Relaxed structures from a DFT study of these cases:
- solid In(acac)(Me)2; molecular crystal, 2 formula units per primitive cell
- gaseous In(acac)(Me)2; 2 formula units per primitive cell

They can include metastable forms, forms that only their symmetry keeps from distorting, and reference structures, such as a clean host or a free molecule. Many lattices were held, and may come from another functional.

The crystal (InC7H13O2), relaxed in rev-vdW-DF2 with the lattice free:
{"group": "P-1", "cell": {"a": 7.754, "b": 8.223, "c": 8.494, "alpha": 100.63, "beta": 112.75, "gamma": 106.71}, "sites": [["C", "2i", 0.1729, 0.1385, 0.3653], ["C", "2i", 0.208, 0.9975, 0.4496], ["C", "2i", 0.2156, 0.4651, 0.4319], ["C", "2i", 0.2371, 0.3132, 0.4799], ["C", "2i", 0.247, 0.345, 0.9508], ["C", "2i", 0.3011, 0.6405, 0.5834], ["C", "2i", 0.3238, 0.8321, 0.0745], ["H", "2i", 0.0616, 0.8837, 0.4004], ["H", "2i", 0.1758, 0.6801, 0.5806], ["H", "2i", 0.2033, 0.4048, 0.8435], ["H", "2i", 0.2824, 0.0503, 0.5982], ["H", "2i", 0.2925, 0.2362, 0.9093], ["H", "2i", 0.3029, 0.9425, 0.4065], ["H", "2i", 0.3132, 0.3349, 0.6247], ["H", "2i", 0.3411, 0.7906, 0.9527], ["H", "2i", 0.3756, 0.4505, 0.0745], ["H", "2i", 0.3853, 0.6322, 0.7175], ["H", "2i", 0.3859, 0.7627, 0.1672], ["H", "2i", 0.4034, 0.7465, 0.5605], ["H", "2i", 0.4066, 0.9789, 0.1408], ["In", "2i", 0.0056, 0.7606, 0.9972], ["O", "2i", 0.0853, 0.0837, 0.1895], ["O", "2i", 0.127, 0.4671, 0.271]]}

A free molecule (7 C, 13 H, 1 In and 2 O atoms), relaxed in rev-vdW-DF2:
23
pbc="F F F"
H 0.047 -2.748 -0.075
H 1.639 -2.898 -1.7
H 1.555 -1.556 -2.888
H 2.828 -1.555 -1.661
H -1.539 -1.767 2.791
H -1.533 -3.053 1.54
H -2.786 -1.771 1.537
H -1.93 3.493 -1.071
H -1.026 2.621 -2.344
H -2.301 1.775 -1.416
H 2.337 2.817 0.988
H 1.051 3.288 2.136
H 1.684 1.613 2.14
O 1.031 0.276 -1.058
O -1.053 0.174 1.078
C 0.026 -1.659 -0.044
C 0.897 -0.995 -0.931
C -0.871 -1.082 0.877
C 1.775 -1.819 -1.841
C -1.724 -1.99 1.729
C -1.501 2.525 -1.358
C 1.432 2.474 1.507
In -0.036 1.835 0.064

A free molecule (7 C, 13 H, 1 In and 2 O atoms), relaxed in rev-vdW-DF2:
23
pbc="F F F"
H 0.062 -2.747 -0.091
H 1.613 -1.534 -2.876
H 2.862 -1.548 -1.624
H 1.671 -2.887 -1.699
H -1.537 -3.065 1.501
H -2.787 -1.779 1.514
H -1.538 -1.793 2.765
H -2.3 3.081 -0.868
H -1.036 3.152 -2.129
H -1.939 1.631 -1.853
H 2.16 3.117 1.073
H 0.896 3.047 2.334
H 1.867 1.59 1.96
O 1.052 0.283 -1.047
O -1.062 0.166 1.062
C 0.037 -1.658 -0.055
C 0.918 -0.988 -0.927
C -0.872 -1.088 0.858
C 1.812 -1.807 -1.828
C -1.726 -2.003 1.701
C -1.504 2.514 -1.367
C 1.391 2.483 1.533
In -0.041 1.833 0.061
